Relaxed structures: R-3m CaCN2(11-20) on Pm-3m BaSnO3(110)

3 cells of CaCN2(11-20) on 4 of BaSnO3(110), with [1-102] along [1-12]; the film is strained by +3.1% and −1.0% in the plane and −1.3% along its normal. The learned potential PET-MAD placed the film on the substrate, for up to three pairs of terminations. DFT then relaxed up to 6 Å on each side of the interface, with the rest of the substrate held and the rest of the film rigid, and the same atoms of each slab alone.

The interface (28 Ba, 30 C, 30 Ca, 60 N, 84 O and 28 Sn atoms), relaxed in r2SCAN+rVV10:
260
Lattice="8.2465 5.8312 0 -8.2465 5.8312 0 0 0 51.2" pbc="T T F"
O -6.184 4.471 6.714
O -2.061 4.471 6.714
O 2.063 4.471 6.714
O 6.186 4.47 6.714
Ba -4.122 5.684 7.723
Ba 0.001 5.684 7.723
Ba 4.124 5.684 7.723
Ba 0.001 11.515 7.723
O 0.001 2.621 7.866
O -4.122 8.452 7.866
O 0.001 8.452 7.866
O 4.124 8.452 7.866
Sn -2.06 2.974 7.963
Sn 2.063 2.974 7.963
Sn -2.06 8.805 7.963
Sn 2.063 8.805 7.963
O -6.185 7.136 9.162
O -2.061 7.136 9.162
O 2.062 7.136 9.162
O 6.185 7.136 9.162
O -2.065 4.23 9.535
O 2.058 4.23 9.535
O -2.065 10.061 9.535
O 2.058 10.061 9.535
O -0.001 0.017 10.794
Ba -0.002 2.889 10.844
Sn -6.185 5.826 10.798
O -4.124 5.848 10.794
Sn -2.062 5.826 10.798
O -0.001 5.848 10.794
Sn 2.061 5.826 10.798
O 4.123 5.848 10.794
Sn 6.184 5.826 10.798
Ba -4.126 8.72 10.844
Ba -0.003 8.72 10.844
Ba 4.121 8.72 10.844
O -2.062 1.458 12.267
O 2.062 1.458 12.267
O -6.185 4.373 12.267
O -2.062 4.373 12.267
O 2.062 4.373 12.267
O 6.185 4.373 12.267
O -2.062 7.289 12.267
O 2.062 7.289 12.267
Ba 0 0 13.724
O -4.123 2.916 13.724
Sn -2.062 2.916 13.724
O 0 2.916 13.724
Sn 2.062 2.916 13.724
O 4.123 2.916 13.724
Ba -4.123 5.831 13.724
Ba 0 5.831 13.724
Ba 4.123 5.831 13.724
Sn -2.062 8.747 13.724
O 0 8.747 13.724
Sn 2.062 8.747 13.724
O -2.062 1.458 15.182
O 2.062 1.458 15.182
O -6.185 4.373 15.182
O -2.062 4.373 15.182
O 2.062 4.373 15.182
O 6.185 4.373 15.182
O -2.062 7.289 15.182
O 2.062 7.289 15.182
O 0 0 16.64
Ba -4.123 2.916 16.64
Ba 0 2.916 16.64
Ba 4.123 2.916 16.64
Sn -6.185 5.831 16.64
O -4.123 5.831 16.64
Sn -2.062 5.831 16.64
O 0 5.831 16.64
Sn 2.062 5.831 16.64
O 4.123 5.831 16.64
Sn 6.185 5.831 16.64
Ba 0 8.747 16.64
O -2.062 1.458 18.098
O 2.062 1.458 18.098
O -6.185 4.373 18.098
O -2.062 4.373 18.098
O 2.062 4.373 18.098
O 6.185 4.373 18.098
O -2.062 7.289 18.098
O 2.062 7.289 18.098
Ba 0 0 19.555
O -4.123 2.916 19.555
Sn -2.062 2.916 19.555
O 0 2.916 19.555
Sn 2.062 2.916 19.555
O 4.123 2.916 19.555
Ba -4.123 5.831 19.555
Ba 0 5.831 19.555
Ba 4.123 5.831 19.555
Sn -2.062 8.747 19.555
O 0 8.747 19.555
Sn 2.062 8.747 19.555
O -2.062 1.458 21.013
O 2.062 1.458 21.013
O -6.185 4.373 21.013
O -2.062 4.373 21.013
O 2.062 4.373 21.013
O 6.185 4.373 21.013
O -2.062 7.289 21.013
O 2.062 7.289 21.013
Ba 0.019 2.93 22.431
Ba 4.117 8.728 22.432
O 0.003 0.008 22.474
Sn -6.175 5.835 22.454
O -0.002 5.841 22.47
Sn 2.056 5.811 22.502
Sn 6.171 5.812 22.468
O -4.121 5.863 22.462
Sn -2.057 5.851 22.474
O 4.117 5.878 22.473
Ba -4.12 8.745 22.481
Ba -0.019 8.718 22.485
O 2.085 4.213 23.744
O -2.131 4.34 23.814
O -2.056 10.103 23.809
O 2.098 10.177 23.872
O -6.164 7.169 24.042
O 6.182 7.176 24.047
O -2.026 7.21 24.056
O 2.002 7.181 24.098
O -0.03 2.785 25.223
Sn -2.054 2.973 25.26
Sn 2.081 8.794 25.347
Ba 0.004 11.627 25.285
Sn 2.037 2.908 25.363
Ba -4.153 5.839 25.42
O 4.13 8.548 25.376
O -4.134 8.565 25.363
O 0.042 8.734 25.449
Sn -2.083 8.775 25.433
Ba 4.167 5.741 25.524
Ba -0.051 5.808 25.616
O 2.06 4.543 26.434
O 6.278 4.572 26.573
O -2.15 4.228 26.734
O 2.175 9.979 26.907
N -1.711 7.515 27.239
N 1.831 1.748 27.384
C -2.62 6.888 27.824
C 0.838 1.153 27.861
Ca -0.426 9.663 28.021
Ca -3.922 3.693 28.104
N 4.148 7.068 28.248
N -0.106 0.529 28.31
N -3.49 6.226 28.332
N 1.734 6.585 28.263
C 2.938 6.842 28.282
Ca 1.908 4.05 28.483
N 5.806 4.154 29.843
Ca 5.984 6.629 29.764
N -2.169 3.259 29.939
Ca -5.135 6.684 29.924
C -1.048 3.745 29.959
C 4.66 3.736 29.95
N -5.373 4.241 30.044
N 0.086 4.236 29.991
N 3.499 3.321 30.074
Ca 0.307 6.684 30.089
N 0.634 9.073 30.11
C 1.759 9.568 30.082
C 0.35 0.845 31.738
N 1.493 1.302 31.712
C 3.127 6.622 31.732
N 4.278 7.044 31.712
Ca -3.757 3.704 31.755
Ca 1.745 3.734 31.824
N -3.578 6.197 31.774
N 1.968 6.194 31.759
N 7.457 6.222 31.762
C -2.443 6.659 31.792
N -1.303 7.12 31.809
Ca -1.026 9.595 31.779
N -2.167 3.281 33.577
N 3.33 3.281 33.577
C -1.028 3.727 33.577
C 4.47 3.727 33.577
N -5.387 4.174 33.579
N 0.111 4.174 33.579
N 5.609 4.174 33.579
Ca -5.151 6.643 33.578
Ca 0.347 6.643 33.578
Ca 5.844 6.643 33.578
N 0.582 9.112 33.577
C 1.721 9.559 33.577
C 0.346 0.812 35.387
N 1.485 1.259 35.389
Ca -3.777 3.727 35.388
Ca 1.721 3.727 35.388
N -3.542 6.197 35.387
N 1.956 6.197 35.387
N 7.454 6.197 35.387
C -2.403 6.643 35.387
C 3.095 6.643 35.387
N -1.263 7.09 35.389
N 4.234 7.09 35.389
Ca -1.028 9.558 35.388
N -2.167 3.281 37.197
N 3.33 3.281 37.197
C -1.028 3.727 37.197
C 4.47 3.727 37.197
N -5.387 4.174 37.199
N 0.111 4.174 37.199
N 5.609 4.174 37.199
Ca -5.151 6.643 37.198
Ca 0.347 6.643 37.198
Ca 5.844 6.643 37.198
N 0.582 9.112 37.197
C 1.721 9.559 37.197
C 0.346 0.812 39.008
N 1.485 1.259 39.009
Ca -3.777 3.727 39.008
Ca 1.721 3.727 39.008
N -3.542 6.197 39.007
N 1.956 6.197 39.007
N 7.454 6.197 39.007
C -2.403 6.643 39.008
C 3.095 6.643 39.008
N -1.263 7.09 39.009
N 4.234 7.09 39.009
Ca -1.028 9.558 39.008
N -2.174 3.286 40.842
N 3.324 3.286 40.842
C -1.027 3.729 40.849
C 4.471 3.729 40.849
N -5.378 4.174 40.849
N 0.119 4.174 40.849
N 5.617 4.174 40.849
Ca -5.146 6.644 40.789
Ca 0.351 6.644 40.789
Ca 5.849 6.644 40.789
N 0.575 9.117 40.842
C 1.722 9.561 40.849
C 0.353 0.814 42.612
N 1.486 1.276 42.626
N -3.531 6.185 42.618
N 1.967 6.185 42.618
N 7.465 6.185 42.618
C -2.396 6.645 42.612
C 3.101 6.645 42.612
N -1.263 7.107 42.626
N 4.235 7.107 42.626
Ca -3.769 3.73 42.752
Ca 1.728 3.73 42.752
Ca -1.02 9.561 42.752
Ca -5.141 6.648 44.284
Ca 0.357 6.648 44.284
Ca 5.855 6.648 44.284
N -2.075 3.107 44.411
N 3.423 3.107 44.411
C -1.019 3.733 44.431
C 4.479 3.733 44.431
N -5.459 4.357 44.423
N 0.039 4.357 44.423
N 5.537 4.357 44.423
N 0.674 8.938 44.411
C 1.73 9.564 44.431

The strained slab of R-3m CaCN2(11-20) alone (30 C, 30 Ca and 60 N atoms), relaxed in r2SCAN+rVV10:
120
Lattice="8.2465 5.8312 0 -8.2465 5.8312 0 0 0 30.24" pbc="T T F"
C 0.347 0.814 7.046
N 1.399 1.449 7.048
C -2.402 6.646 7.046
C 3.096 6.646 7.046
N -1.35 7.281 7.048
N 4.148 7.28 7.048
Ca -3.777 3.73 7.14
Ca 1.721 3.73 7.14
N -3.454 6.011 7.052
N 2.044 6.011 7.052
N 7.542 6.011 7.052
Ca -1.028 9.561 7.14
Ca -5.153 6.644 8.689
Ca 0.345 6.644 8.689
Ca 5.843 6.644 8.689
N -2.168 3.271 8.8
N 3.329 3.271 8.8
C -1.03 3.729 8.802
C 4.467 3.729 8.802
N -5.39 4.187 8.796
N 0.107 4.187 8.796
N 5.605 4.187 8.796
N 0.581 9.102 8.8
C 1.719 9.56 8.802
C 0.342 0.812 10.588
N 1.489 1.258 10.588
Ca -3.782 3.727 10.628
Ca 1.716 3.727 10.628
N -3.554 6.197 10.59
N 1.944 6.197 10.59
N 7.441 6.196 10.59
C -2.407 6.643 10.588
C 3.091 6.643 10.588
N -1.26 7.089 10.588
N 4.238 7.089 10.588
Ca -1.033 9.559 10.628
N -2.173 3.28 12.404
N 3.325 3.28 12.404
C -1.034 3.726 12.404
C 4.464 3.727 12.404
N -5.392 4.173 12.406
N 0.105 4.173 12.406
N 5.603 4.173 12.406
Ca -5.156 6.642 12.405
Ca 0.341 6.642 12.405
Ca 5.839 6.642 12.405
N 0.576 9.111 12.404
C 1.715 9.558 12.404
C 0.341 0.811 14.214
N 1.48 1.258 14.216
Ca -3.782 3.726 14.215
Ca 1.716 3.726 14.215
N -3.547 6.196 14.214
N 1.951 6.196 14.214
N 7.448 6.196 14.214
C -2.408 6.642 14.214
C 3.09 6.642 14.214
N -1.269 7.089 14.216
N 4.229 7.089 14.216
Ca -1.033 9.558 14.215
N -2.173 3.28 16.024
N 3.325 3.28 16.024
C -1.034 3.726 16.024
C 4.464 3.727 16.024
N -5.392 4.173 16.026
N 0.105 4.173 16.026
N 5.603 4.173 16.026
Ca -5.156 6.642 16.025
Ca 0.341 6.642 16.025
Ca 5.839 6.642 16.025
N 0.576 9.111 16.024
C 1.715 9.558 16.024
C 0.341 0.811 17.834
N 1.48 1.258 17.836
Ca -3.782 3.726 17.835
Ca 1.716 3.726 17.835
N -3.547 6.196 17.834
N 1.951 6.196 17.834
N 7.448 6.196 17.834
C -2.408 6.642 17.834
C 3.09 6.642 17.834
N -1.269 7.089 17.836
N 4.229 7.089 17.836
Ca -1.033 9.558 17.835
Ca -5.152 6.643 19.616
Ca 0.346 6.643 19.616
Ca 5.843 6.643 19.616
N -2.179 3.285 19.669
N 3.318 3.285 19.669
C -1.033 3.729 19.676
C 4.465 3.729 19.676
N -5.384 4.173 19.676
N 0.114 4.173 19.676
N 5.612 4.173 19.676
N 0.569 9.116 19.669
C 1.716 9.56 19.676
C 0.347 0.813 21.439
N -3.536 6.184 21.444
N 1.961 6.184 21.444
N 7.459 6.184 21.444
C -2.402 6.644 21.439
C 3.096 6.644 21.439
N 1.481 1.275 21.452
N -1.268 7.107 21.452
N 4.229 7.107 21.452
Ca -3.775 3.729 21.579
Ca 1.723 3.729 21.579
Ca -1.026 9.56 21.579
Ca -5.146 6.647 23.111
Ca 0.352 6.647 23.111
Ca 5.849 6.647 23.111
N -2.08 3.106 23.238
N 3.417 3.106 23.238
N 0.669 8.937 23.238
C -1.024 3.732 23.258
C 4.473 3.732 23.258
N -5.464 4.356 23.25
N 0.034 4.356 23.25
N 5.531 4.356 23.25
C 1.725 9.563 23.258
